Relaxed structures: P4/mmm BaNb7O9(001) on Fm-3m NaBr(100)

1 cell of BaNb7O9(001) on 1 of NaBr(100), with [010] along [011]; the film is strained by −0.6% and −0.6% in the plane and +0.5% along its normal. The learned potential PET-MAD placed the film on the substrate, for up to three pairs of terminations. DFT then relaxed up to 6 Å on each side of the interface, with the rest of the substrate held and the rest of the film rigid, and the same atoms of each slab alone.

The interface (BaBr7Na7Nb7O9), relaxed in r2SCAN+rVV10:
31
Lattice="4.165 0 0 0 4.165 0 0 0 44.8" pbc="T T F"
Br 2.084 2.077 7.064
Na 0.003 4.162 7.193
Na 2.091 2.085 10.055
Br 0 4.162 10.092
Na 0 0 13.025
Br 2.083 2.083 13.025
Br 0 0 15.97
Na 2.083 2.083 15.97
Na 0 0 18.915
Br 2.083 2.083 18.915
Na 2.082 2.089 21.786
Br 4.164 0.006 21.918
Br 2.079 2.096 24.702
Na 4.161 0.013 25.425
O 2.077 0.015 27.333
O 4.16 2.098 27.333
Nb 2.078 2.097 27.438
Nb 2.078 0.015 29.391
Nb 4.159 2.097 29.391
O 4.16 0.014 29.497
O 2.077 0.016 31.547
Nb 2.077 2.098 31.549
O 4.16 2.098 31.547
O 4.157 0.02 33.588
Nb 2.076 0.011 33.678
Nb 4.161 2.101 33.679
Nb 2.075 2.105 35.681
O 2.074 0.021 35.789
O 4.158 2.104 35.789
Ba 4.159 0.022 37.641
O 2.069 2.107 37.737

The strained slab of P4/mmm BaNb7O9(001) alone (BaNb7O9), relaxed in r2SCAN+rVV10:
17
Lattice="4.165 0 0 0 4.165 0 0 0 24" pbc="T T F"
O 2.08 0.015 6.819
O 4.163 2.096 6.819
Nb 2.08 2.097 6.923
Nb 2.08 0.01 8.849
Nb 4.163 2.096 8.849
O 4.163 0.014 8.982
O 2.08 0.016 11.022
Nb 2.08 2.098 11.028
O 4.162 2.096 11.023
O 4.161 0.018 13.062
Nb 2.08 0.01 13.152
Nb 0 2.1 13.152
Nb 2.079 2.104 15.154
O 2.078 0.019 15.263
O 4.161 2.103 15.262
Ba 4.163 0.021 17.114
O 2.073 2.105 17.211

The interface (BaBr7Na7Nb7O9), relaxed in r2SCAN+rVV10:
31
Lattice="4.165 0 0 0 4.165 0 0 0 44.8" pbc="T T F"
Br 2.084 2.077 6.875
Na 0.003 4.162 7.004
Na 2.091 2.085 9.866
Br 0 4.162 9.903
Na 0 0 12.836
Br 2.083 2.083 12.836
Br 0 0 15.781
Na 2.083 2.083 15.781
Na 0 0 18.726
Br 2.083 2.083 18.726
Na 2.087 2.075 21.607
Br 0.004 4.157 21.716
Br 2.089 2.065 24.495
Na 0.006 4.143 24.974
O 0.007 4.138 27.451
Ba 2.088 2.049 27.639
O 0.005 2.051 29.485
O 2.088 4.132 29.484
Nb 0.006 4.134 29.555
Nb 0.006 2.047 31.584
O 2.088 2.05 31.624
Nb 2.087 4.132 31.584
O 0.001 2.052 33.71
Nb 0.008 4.133 33.677
O 2.089 4.13 33.71
O 2.09 2.051 35.73
Nb 0.008 2.039 35.903
Nb 2.086 4.134 35.903
Nb 0.009 4.139 37.808
O 0.003 2.051 37.94
O 2.086 4.136 37.938

The strained slab of P4/mmm BaNb7O9(001) alone (BaNb7O9), relaxed in r2SCAN+rVV10:
17
Lattice="4.165 0 0 0 4.165 0 0 0 24" pbc="T T F"
O 0.004 4.127 6.763
Ba 2.088 2.038 6.879
O 0.005 2.041 8.75
O 2.087 4.122 8.749
Nb 0.005 4.123 8.834
Nb 0.005 2.039 10.859
O 2.087 2.041 10.898
Nb 2.087 4.123 10.859
O 0 2.043 12.984
Nb 0.007 4.124 12.95
O 2.088 4.121 12.983
O 2.089 2.042 15.004
Nb 0.007 2.03 15.177
Nb 2.085 4.125 15.177
Nb 0.008 4.13 17.082
O 0.002 2.042 17.214
O 2.085 4.128 17.211
